Relaxed surfaces of Na3Ti8B18 (P-6m2)

Miller indices refer to the conventional cell with roughly a = 3.0 Å, c = 72.5 Å. A slab's termination, or an adsorbate's site, needn't be the most stable one. Unless it was free, the lattice is the bulk crystal's, which may come from another functional.

A (1 0 -1 10) slab (180 B, 30 Na and 80 Ti atoms), relaxed in r2SCAN+rVV10 with the first 193 atoms held:
290
Lattice="3.0357 0 0 0 77.268 0 0 0 31.5532" pbc="T T F"
Ti 1.518 20.145 11.773
B 0 53.672 11.789
Ti 0 58.793 11.778
B 0 63.919 11.769
B 1.518 71.833 11.837
B 0 8.091 12.071
Ti 0 13.212 12.06
B 0 18.338 12.051
B 1.518 46.743 12.078
Ti 1.518 51.864 12.067
B 1.518 56.987 12.057
Na 0 34.225 12.208
Ti 1.518 6.284 12.349
B 1.518 11.407 12.339
B 0 50.058 12.345
B 1.518 1.163 12.36
B 0 39.847 12.378
Ti 0 44.932 12.354
Na 1.518 27.24 12.476
Na 1.518 37.623 12.505
B 0 4.477 12.627
B 1.518 43.127 12.633
B 1.518 63.621 12.593
Ti 0 76.622 12.637
B 0 71.535 12.661
Na 0 30.583 12.754
B 0 66.899 12.847
Na 1.518 69.217 12.754
B 1.518 18.04 12.875
B 0 56.689 12.881
Ti 0 61.813 12.871
B 1.518 74.814 12.915
Na 1.518 23.544 13.003
B 0 21.32 13.13
B 1.518 60.004 13.148
B 0 11.108 13.163
Ti 0 16.234 13.154
B 1.518 49.76 13.169
Ti 1.518 54.883 13.159
Ti 1.518 9.303 13.441
B 1.518 14.424 13.43
Ti 0 47.955 13.448
B 0 53.075 13.437
B 1.518 4.179 13.451
B 0 42.829 13.457
Ti 0 2.373 13.73
B 0 7.495 13.719
Ti 1.518 41.022 13.735
B 1.518 46.147 13.726
B 1.518 66.601 13.671
B 0 74.515 13.739
B 1.518 0.566 14.008
B 1.518 21.021 13.954
B 0 39.251 14.026
B 0 59.706 13.972
Ti 0 64.832 13.963
Ti 1.518 72.709 14.017
Ti 0 19.25 14.245
B 1.518 63.025 14.241
B 0 14.125 14.255
B 1.518 52.777 14.261
Ti 1.518 57.899 14.25
B 0 70.939 14.309
B 1.518 7.197 14.543
Ti 1.518 12.317 14.532
B 1.518 17.444 14.523
B 0 45.848 14.55
Ti 0 50.97 14.539
B 0 56.093 14.529
Na 1.518 33.33 14.68
B 0 0.268 14.832
Ti 0 5.389 14.821
B 0 10.512 14.811
Ti 1.518 44.038 14.827
B 1.518 49.164 14.817
Na 0 26.346 14.948
B 1.518 38.953 14.85
Na 0 36.728 14.977
B 1.518 3.583 15.1
B 0 42.232 15.105
B 0 62.726 15.065
B 1.518 70.641 15.133
Ti 1.518 75.727 15.109
Na 1.518 29.689 15.226
Na 0 68.323 15.226
B 0 17.145 15.347
Ti 1.518 60.919 15.343
B 1.518 66.005 15.319
B 1.518 55.795 15.353
B 0 73.919 15.387
Na 0 22.649 15.475
B 1.518 10.214 15.635
Ti 1.518 15.34 15.626
B 1.518 20.425 15.602
B 0 48.866 15.641
Ti 0 53.989 15.631
B 0 59.11 15.62
B 0 3.285 15.924
Ti 0 8.408 15.914
B 0 13.529 15.903
B 1.518 41.934 15.929
Ti 1.518 47.06 15.92
B 1.518 52.181 15.909
B 0 65.707 16.143
Ti 1.518 1.479 16.202
B 1.518 6.6 16.191
Ti 0 40.127 16.207
B 0 45.252 16.198
B 1.518 73.621 16.211
B 0 20.127 16.426
B 1.518 58.811 16.444
Ti 1.518 63.937 16.435
B 1.518 38.356 16.498
Ti 0 71.814 16.489
B 0 76.94 16.48
B 1.518 13.231 16.727
Ti 1.518 18.356 16.717
B 0 51.883 16.733
Ti 0 57.004 16.722
B 0 62.13 16.713
B 1.518 70.044 16.781
B 0 6.302 17.015
Ti 0 11.423 17.004
B 0 16.549 16.995
B 1.518 44.954 17.022
Ti 1.518 50.075 17.011
B 1.518 55.198 17.001
Na 0 32.436 17.152
Ti 1.518 4.494 17.293
B 1.518 9.617 17.283
B 0 38.058 17.323
Ti 0 43.143 17.299
B 0 48.269 17.29
B 1.518 76.642 17.304
Na 1.518 25.451 17.421
Na 1.518 35.834 17.45
B 1.518 61.832 17.537
B 0 2.688 17.572
B 1.518 41.338 17.577
B 0 69.746 17.605
Ti 0 74.833 17.582
Na 0 28.794 17.698
Na 1.518 67.428 17.698
B 1.518 16.251 17.819
B 0 54.9 17.825
Ti 0 60.024 17.815
B 0 65.11 17.792
Na 1.518 21.755 17.947
B 1.518 73.025 17.859
B 0 9.319 18.107
Ti 0 14.445 18.098
B 0 19.53 18.074
B 1.518 47.971 18.114
Ti 1.518 53.094 18.103
B 1.518 58.215 18.092
B 1.518 2.39 18.396
Ti 1.518 7.514 18.386
B 1.518 12.635 18.375
B 0 41.04 18.401
Ti 0 46.166 18.392
B 0 51.286 18.381
B 1.518 64.812 18.616
Ti 0 0.584 18.674
B 0 5.706 18.664
Ti 1.518 39.233 18.68
B 1.518 44.358 18.67
B 0 72.726 18.683
B 1.518 19.232 18.898
B 0 57.917 18.916
Ti 0 63.043 18.907
B 0 37.462 18.971
Ti 1.518 70.92 18.962
B 1.518 76.045 18.952
B 0 12.336 19.199
Ti 0 17.461 19.189
B 1.518 50.988 19.205
Ti 1.518 56.11 19.195
B 1.518 61.236 19.185
B 0 69.15 19.253
B 1.518 5.408 19.488
Ti 1.518 10.528 19.477
B 1.518 15.654 19.468
B 0 44.059 19.494
Ti 0 49.18 19.483
B 0 54.304 19.473
Na 1.518 31.541 19.624
Ti 0 3.6 19.765
B 0 8.723 19.755
B 1.518 37.164 19.795
B 1.518 47.375 19.762
B 0 75.747 19.776
Na 0 24.557 19.893
Na 0 34.939 19.922
Ti 0 46.669 7.542
Ti 0 1.04 7.824
B 1.518 45.042 7.762
B 0 6.143 7.956
B 1.518 76.693 8.049
B 0 44.628 8.434
B 1.518 5.974 8.454
Ti 0 49.695 8.626
B 0 76.281 8.724
Ti 1.518 42.838 8.817
B 1.518 47.956 8.781
Ti 0 4.119 8.854
B 1.518 2.321 9.051
Na 1.518 35.296 9.141
Ti 1.518 74.48 9.108
B 0 41.274 9.172
Na 0 28.228 9.418
B 0 72.905 9.467
Na 1.518 31.723 9.639
B 0 47.634 9.611
Na 0 38.687 9.707
Ti 0 52.715 9.714
B 0 2.032 9.882
Ti 0 7.142 9.941
B 1.518 40.842 9.886
Ti 1.518 45.861 9.926
B 1.518 50.97 9.852
Na 0 24.342 10.016
Na 0 70.202 10.137
Ti 1.518 0.253 10.212
B 1.518 5.367 10.153
B 0 44.038 10.152
B 1.518 72.487 10.183
B 0 75.702 10.436
B 0 50.656 10.69
B 1.518 67.723 10.682
Ti 0 55.744 10.809
B 1.518 22.243 10.89
B 1.518 53.979 10.941
B 0 5.064 10.976
B 1.518 43.737 10.978
Ti 1.518 48.852 10.978
Ti 0 10.167 11.105
B 0 67.47 11.066
B 1.518 8.42 11.24
Ti 1.518 3.248 11.261
B 0 21.903 11.313
Ti 0 41.936 11.31
B 0 47.052 11.276
B 1.518 75.41 11.261
B 1.518 40.137 11.526
Ti 1.518 65.59 11.535
B 0 1.464 11.554
Ti 0 73.618 11.595
B 1.518 68.825 19.707
B 0 60.952 20.015
Ti 1.518 59.152 20.242
B 0 15.366 20.297
B 0 47.155 20.335
B 1.518 54.016 20.313
B 1.518 64.175 20.283
Na 0 66.456 20.314
Ti 1.518 13.566 20.524
Ti 0 52.227 20.536
B 1.518 8.433 20.595
B 1.518 18.575 20.572
B 0 57.368 20.575
Na 0 20.737 20.701
Ti 0 6.623 20.824
Na 1.518 27.902 20.751
B 0 11.78 20.857
B 1.518 50.388 20.921
B 0 63.767 21.011
B 1.518 4.741 21.191
B 0 18.16 21.299
B 0 50.199 21.446
B 1.518 57.092 21.419
Ti 1.518 62.19 21.356
Ti 1.518 16.587 21.638
Ti 0 55.286 21.64
B 0 4.616 21.726
B 1.518 11.503 21.7
B 0 60.402 21.723
Ti 0 9.693 21.923
B 0 14.812 22.006
B 1.518 53.42 22.01
B 1.518 7.834 22.293
B 1.518 60.006 22.391
B 0 53.244 22.527
B 1.518 14.416 22.674
Ti 0 58.385 22.701
B 0 7.641 22.807
Ti 0 12.794 22.983
B 1.518 56.537 23.149
B 1.518 10.947 23.431
B 0 56.303 23.619
B 0 10.716 23.901

A (10-18) slab (180 B, 30 Na and 80 Ti atoms), relaxed in r2SCAN+rVV10 with the first 203 atoms held:
290
Lattice="3.0357 0 0 0 75.6408 0 0 0 32.2496" pbc="T T F"
Ti 1.518 15.324 11.715
Ti 1.518 53.163 11.721
B 0 0.234 11.909
Ti 0 63.143 11.873
B 1.518 3.563 11.96
Na 0 25.695 11.98
B 1.518 41.435 11.975
B 1.518 10.215 12.061
B 0 13.54 12.111
B 1.518 48.053 12.066
B 0 51.379 12.117
B 0 58.031 12.217
B 1.518 23.484 12.253
B 1.518 61.356 12.268
Ti 1.518 74.09 12.304
B 1.518 67.973 12.358
Ti 0 8.429 12.456
Ti 0 46.265 12.461
Ti 1.518 18.411 12.609
Ti 1.518 56.247 12.613
B 0 72.343 12.711
B 0 3.32 12.802
B 0 41.192 12.817
Ti 0 66.226 12.765
B 1.518 6.645 12.852
B 1.518 44.481 12.857
B 1.518 13.297 12.953
B 0 16.622 13.003
Na 0 35.57 13.014
B 1.518 51.135 12.958
B 0 54.461 13.009
B 0 23.24 13.094
Na 1.518 38.98 13.089
B 0 61.112 13.109
Ti 1.518 1.533 13.197
B 1.518 64.441 13.161
Ti 0 11.513 13.349
Ti 0 49.352 13.354
Ti 1.518 21.492 13.501
Ti 1.518 59.327 13.505
B 1.518 72.1 13.553
B 0 75.388 13.592
B 0 6.401 13.694
B 1.518 9.727 13.744
Na 1.518 28.618 13.739
B 0 44.237 13.699
B 1.518 47.566 13.75
B 1.518 16.379 13.845
Na 0 31.972 13.797
Na 0 69.793 13.797
B 0 19.707 13.896
B 1.518 54.217 13.85
B 0 57.543 13.901
B 0 64.198 14.003
B 1.518 67.486 14.042
Ti 1.518 4.617 14.09
Ti 1.518 42.453 14.094
Ti 0 14.593 14.24
Ti 0 52.432 14.246
Ti 1.518 62.412 14.398
B 1.518 75.144 14.434
B 0 2.832 14.486
Na 1.518 24.964 14.506
B 0 40.704 14.5
B 0 9.484 14.586
B 1.518 12.809 14.637
B 0 47.322 14.591
B 1.518 50.648 14.642
B 1.518 19.464 14.738
B 1.518 57.3 14.743
B 0 22.753 14.778
B 0 60.625 14.793
Ti 0 73.359 14.83
B 0 67.242 14.884
Ti 1.518 7.698 14.982
Ti 1.518 45.534 14.986
Ti 0 17.68 15.134
Ti 0 55.516 15.139
B 1.518 71.612 15.236
B 1.518 2.589 15.327
B 1.518 40.461 15.342
Ti 1.518 65.495 15.29
B 0 5.914 15.378
B 0 43.75 15.382
B 0 12.566 15.478
B 1.518 15.891 15.529
Na 1.518 34.839 15.54
B 0 50.404 15.484
B 1.518 53.73 15.534
B 1.518 22.509 15.62
Na 0 38.249 15.615
B 1.518 60.381 15.635
Ti 0 0.802 15.722
B 0 63.71 15.686
Ti 1.518 10.782 15.874
Ti 1.518 48.621 15.88
Ti 0 20.761 16.026
Ti 0 58.596 16.03
B 0 71.369 16.078
B 1.518 74.656 16.118
B 1.518 5.67 16.219
B 1.518 43.506 16.224
B 0 8.996 16.27
Na 0 27.887 16.264
Na 1.518 31.241 16.323
B 0 46.835 16.275
Na 1.518 69.062 16.323
B 0 15.648 16.371
B 1.518 18.976 16.422
B 0 53.486 16.376
B 1.518 56.812 16.426
B 1.518 63.467 16.528
Ti 0 3.886 16.615
Ti 0 41.722 16.62
B 0 66.755 16.567
Ti 1.518 13.862 16.766
Ti 1.518 51.701 16.771
Ti 0 61.681 16.923
B 1.518 2.101 17.011
Na 0 24.233 17.031
B 1.518 39.973 17.026
B 0 74.413 16.96
B 1.518 8.753 17.112
B 1.518 46.591 17.117
B 0 12.078 17.162
B 0 49.917 17.167
B 0 18.733 17.264
B 1.518 22.022 17.303
B 0 56.569 17.268
B 1.518 59.894 17.318
B 1.518 66.511 17.409
Ti 1.518 72.628 17.355
Ti 0 6.967 17.507
Ti 0 44.803 17.511
Ti 1.518 16.949 17.66
Ti 1.518 54.785 17.664
Ti 0 64.764 17.816
B 0 70.881 17.762
B 0 1.858 17.853
B 1.518 5.183 17.903
B 0 39.73 17.868
B 1.518 43.019 17.907
B 1.518 11.835 18.004
B 1.518 49.673 18.009
B 0 15.16 18.054
B 0 21.778 18.145
Na 0 34.108 18.065
Na 1.518 37.518 18.14
B 0 52.999 18.059
Ti 1.518 0.071 18.248
B 0 59.65 18.16
B 1.518 62.979 18.211
Ti 0 10.051 18.4
Ti 0 47.89 18.405
Ti 1.518 20.03 18.551
Ti 1.518 57.865 18.556
B 1.518 70.638 18.604
B 0 73.925 18.643
B 0 4.939 18.745
B 0 42.775 18.749
B 1.518 8.265 18.795
Na 1.518 27.156 18.79
Na 0 30.51 18.848
B 1.518 46.104 18.8
Na 0 68.331 18.848
B 1.518 14.917 18.896
B 0 18.245 18.947
B 1.518 52.755 18.901
B 0 56.081 18.952
Ti 1.518 3.155 19.141
Ti 1.518 40.991 19.145
B 0 62.736 19.053
B 1.518 66.024 19.093
Ti 0 13.131 19.291
Ti 0 50.969 19.297
Ti 1.518 60.95 19.449
B 0 1.37 19.536
B 1.518 73.682 19.485
B 0 8.022 19.637
Na 1.518 23.502 19.556
B 0 39.242 19.551
B 0 45.86 19.642
B 1.518 11.347 19.687
B 1.518 49.186 19.693
B 1.518 18.002 19.789
B 0 21.291 19.829
B 1.518 55.838 19.793
B 0 59.163 19.844
B 0 65.78 19.934
Ti 0 71.897 19.881
Ti 1.518 6.236 20.032
Ti 0 16.218 20.185
Ti 0 54.053 20.189
Ti 1.518 64.033 20.341
B 1.518 70.15 20.287
B 1.518 1.127 20.378
B 0 4.452 20.428
B 1.518 38.999 20.393
B 0 11.104 20.529
B 0 48.942 20.534
B 1.518 14.429 20.579
Na 1.518 33.377 20.59
B 1.518 52.268 20.585
Ti 0 47.679 7.546
B 1.518 46.07 7.872
Ti 1.518 2.927 8.276
Ti 0 50.77 8.429
B 0 1.32 8.605
B 0 45.701 8.571
B 1.518 49.043 8.697
Ti 1.518 43.94 9.072
B 0 58.925 9.126
Ti 1.518 6.031 9.162
B 1.518 0.948 9.304
Ti 0 53.832 9.318
B 0 4.302 9.422
B 0 42.402 9.532
B 0 48.779 9.547
B 1.518 52.11 9.571
B 1.518 58.774 9.636
B 1.518 14.167 9.838
Ti 0 74.815 9.8
Na 1.518 36.466 9.886
Ti 1.518 47.03 9.978
Ti 1.518 9.103 10.061
Na 0 39.866 10.239
Ti 0 56.964 10.154
B 1.518 73.25 10.243
B 1.518 4.036 10.271
B 0 7.374 10.303
B 0 13.96 10.341
B 1.518 42.023 10.277
B 0 45.226 10.322
B 0 51.861 10.429
B 1.518 55.164 10.45
Na 1.518 32.966 10.614
Ti 0 2.283 10.709
B 1.518 17.275 10.709
Na 0 29.526 10.682
Ti 1.518 50.08 10.833
Ti 1.518 12.195 10.896
Ti 0 60.033 11.045
B 0 72.882 10.997
B 1.518 0.476 11.054
Na 1.518 70.601 11.125
B 1.518 7.125 11.162
B 0 10.424 11.2
B 1.518 44.981 11.167
B 0 48.307 11.247
B 0 17.184 11.256
B 0 54.945 11.306
B 1.518 58.271 11.372
Ti 0 5.341 11.564
Ti 0 43.207 11.618
B 0 68.261 11.885
B 1.518 21.064 20.69
B 1.518 58.897 20.688
B 0 62.261 20.758
B 0 69.858 20.761
Ti 1.518 9.362 20.852
B 1.518 4.275 21.017
Ti 0 19.291 21.029
Ti 0 57.133 20.991
B 0 52.076 21.155
B 0 7.595 21.405
B 0 14.15 21.422
Na 0 37.113 21.386
B 1.518 17.505 21.475
Na 1.518 67.558 21.52
B 1.518 62.033 21.616
B 0 65.292 21.633
Ti 1.518 12.434 21.662
B 1.518 7.399 21.91
Na 1.518 29.71 21.941
Ti 0 60.221 21.949
Na 0 26.24 22.001
B 0 17.257 22.322
B 1.518 20.502 22.38
Na 0 22.665 22.412
B 1.518 58.342 22.407
B 1.518 64.95 22.385
Ti 1.518 15.488 22.634
Ti 0 63.415 22.834
B 0 58.251 22.937
B 0 20.138 23.115
B 1.518 61.568 23.378
Ti 1.518 18.594 23.554
B 0 61.356 23.856
B 0 16.723 24.068
B 1.518 16.556 24.559

A (10-14) slab (144 B, 24 Na and 64 Ti atoms), relaxed in r2SCAN+rVV10 with the first 136 atoms held:
232
Lattice="3.0357 0 0 0 73.415 0 0 0 29.3077" pbc="T T F"
B 1.518 0.494 11.692
Ti 1.518 24.78 11.665
Ti 1.518 61.503 11.667
B 1.518 13.412 11.791
B 0 19.888 11.843
Na 1.518 38.28 11.848
B 1.518 50.138 11.793
B 0 56.614 11.845
B 0 69.532 11.944
Ti 0 8.523 11.969
Ti 0 45.246 11.971
B 1.518 3.63 12.146
Ti 1.518 64.681 12.127
Na 1.518 28.357 12.183
B 1.518 16.587 12.25
B 0 23.066 12.303
B 1.518 53.313 12.253
B 0 59.79 12.305
Ti 0 11.697 12.428
Ti 0 48.42 12.43
B 0 0.368 12.559
B 1.518 6.81 12.606
B 1.518 43.57 12.614
Ti 1.518 67.858 12.587
B 1.518 19.762 12.71
B 1.518 56.489 12.713
B 0 26.204 12.757
B 0 62.965 12.765
Ti 0 14.875 12.888
Ti 0 51.601 12.891
B 0 3.505 13.013
B 1.518 9.985 13.066
Na 1.518 34.825 13.119
B 1.518 46.708 13.068
Na 1.518 71.532 13.119
B 1.518 22.941 13.17
B 1.518 59.664 13.172
B 0 66.144 13.225
Ti 0 18.048 13.347
Ti 0 54.774 13.35
B 0 6.684 13.473
B 1.518 13.16 13.525
Na 0 31.494 13.522
B 0 43.445 13.481
B 1.518 49.887 13.528
B 1.518 26.079 13.624
B 1.518 62.839 13.632
Ti 1.518 1.792 13.651
B 0 69.281 13.679
Ti 0 21.229 13.808
Ti 0 57.952 13.81
B 0 9.859 13.933
B 0 46.583 13.935
B 1.518 16.336 13.985
B 1.518 53.062 13.988
Ti 1.518 4.968 14.111
Na 1.518 41.292 14.055
B 1.518 66.019 14.092
B 0 0.117 14.294
Ti 0 24.403 14.267
Ti 0 61.126 14.269
B 0 13.035 14.393
B 1.518 19.511 14.445
B 0 49.761 14.395
B 1.518 56.238 14.447
Na 0 37.904 14.45
B 1.518 69.155 14.546
Ti 1.518 8.147 14.571
Ti 1.518 44.87 14.573
B 0 3.254 14.748
Ti 0 64.304 14.729
Na 0 27.98 14.785
B 0 16.21 14.852
B 1.518 22.69 14.905
B 0 52.937 14.855
B 1.518 59.413 14.907
Ti 1.518 11.321 15.03
Ti 1.518 48.044 15.032
B 0 6.433 15.208
B 0 43.194 15.216
Ti 0 67.481 15.189
B 1.518 73.407 15.161
B 0 19.386 15.312
B 0 56.112 15.315
B 1.518 25.828 15.359
B 1.518 62.588 15.366
Ti 1.518 14.498 15.49
Ti 1.518 51.225 15.493
B 1.518 3.128 15.615
B 0 9.608 15.668
Na 0 34.448 15.721
B 0 46.332 15.67
Na 0 71.155 15.721
B 0 22.564 15.772
B 0 59.288 15.774
B 1.518 65.768 15.827
Ti 1.518 17.671 15.949
Ti 1.518 54.398 15.952
B 1.518 6.308 16.075
B 0 12.784 16.127
Na 1.518 31.118 16.124
B 1.518 43.068 16.083
B 0 49.51 16.13
B 0 25.702 16.226
B 0 62.463 16.234
Ti 0 1.415 16.253
B 1.518 68.904 16.281
Ti 1.518 20.852 16.41
Ti 1.518 57.575 16.412
B 1.518 9.483 16.535
B 1.518 46.206 16.537
B 0 15.959 16.587
B 0 52.685 16.59
Ti 0 4.592 16.713
Na 0 40.915 16.657
B 0 65.642 16.694
Ti 1.518 24.026 16.869
Ti 1.518 60.749 16.871
B 1.518 73.156 16.896
B 1.518 12.658 16.995
B 0 19.135 17.046
B 1.518 49.384 16.997
B 0 55.861 17.049
Na 1.518 37.527 17.052
B 0 68.779 17.148
Ti 0 7.77 17.173
Ti 0 44.493 17.175
B 1.518 2.877 17.35
Ti 1.518 63.928 17.331
Na 1.518 27.604 17.387
B 1.518 15.834 17.454
B 0 22.313 17.506
B 1.518 52.56 17.457
B 0 59.037 17.509
Ti 0 10.944 17.632
Ti 0 47.667 17.634
B 1.518 44.358 7.682
B 0 44.345 8.145
Na 1.518 42.006 8.449
Ti 1.518 2.516 8.568
Na 0 38.66 8.571
Ti 1.518 5.725 9.035
B 0 1.06 9.154
B 0 4.051 9.531
Ti 1.518 8.884 9.49
Ti 1.518 45.675 9.49
Na 0 35.383 9.791
B 1.518 0.792 9.949
B 0 7.206 9.982
Ti 1.518 12.06 9.953
B 0 43.97 9.978
Ti 1.518 48.808 9.969
Na 1.518 31.996 10.344
B 1.518 3.893 10.401
B 0 10.367 10.439
Ti 1.518 15.232 10.413
B 1.518 26.622 10.423
Ti 1.518 51.96 10.416
Na 0 71.955 10.358
B 0 47.149 10.467
B 1.518 43.819 10.847
B 1.518 7.061 10.865
B 0 13.542 10.903
Ti 1.518 18.414 10.876
B 0 26.452 10.872
B 0 50.282 10.91
Ti 1.518 55.137 10.879
Ti 0 2.214 11.091
B 1.518 10.236 11.325
Ti 1.518 21.575 11.347
Na 0 41.661 11.335
B 1.518 46.972 11.336
Ti 1.518 58.312 11.339
B 0 16.716 11.36
B 0 53.445 11.363
B 1.518 69.751 11.433
Ti 0 5.35 11.512
B 0 72.957 17.404
Ti 1.518 67.097 17.734
B 1.518 6.057 17.876
B 1.518 19.012 17.923
B 1.518 55.737 17.923
B 0 2.835 17.955
Ti 0 14.129 18.044
B 0 25.479 17.969
Ti 0 50.853 18.049
B 0 62.224 17.977
B 1.518 9.225 18.34
B 0 5.957 18.436
B 1.518 22.211 18.389
B 1.518 45.906 18.358
B 1.518 58.917 18.383
B 0 65.42 18.436
Ti 0 17.308 18.51
Ti 0 54.03 18.507
Na 1.518 70.779 18.467
B 1.518 12.409 18.79
B 1.518 25.277 18.783
B 1.518 49.143 18.792
B 1.518 62.099 18.849
B 0 9.141 18.9
Na 1.518 33.754 18.871
B 0 45.888 18.907
B 0 68.538 18.874
Ti 0 20.507 18.981
Ti 0 57.209 18.969
B 1.518 15.581 19.242
B 1.518 52.303 19.244
B 0 12.341 19.347
B 0 49.06 19.348
B 1.518 65.316 19.315
Ti 0 23.732 19.39
Ti 0 60.393 19.435
Na 0 30.348 19.56
B 1.518 68.3 19.648
B 1.518 18.759 19.707
B 1.518 55.478 19.706
B 0 15.493 19.79
B 0 52.225 19.794
Ti 0 63.597 19.904
B 1.518 22.01 20.192
B 1.518 58.661 20.17
B 0 18.686 20.254
B 0 55.398 20.254
Ti 0 66.859 20.323
Na 0 26.773 20.454
B 1.518 61.852 20.632
B 0 21.893 20.707
B 0 58.578 20.715
B 1.518 65.119 21.126
B 0 61.779 21.178
B 0 64.986 21.631
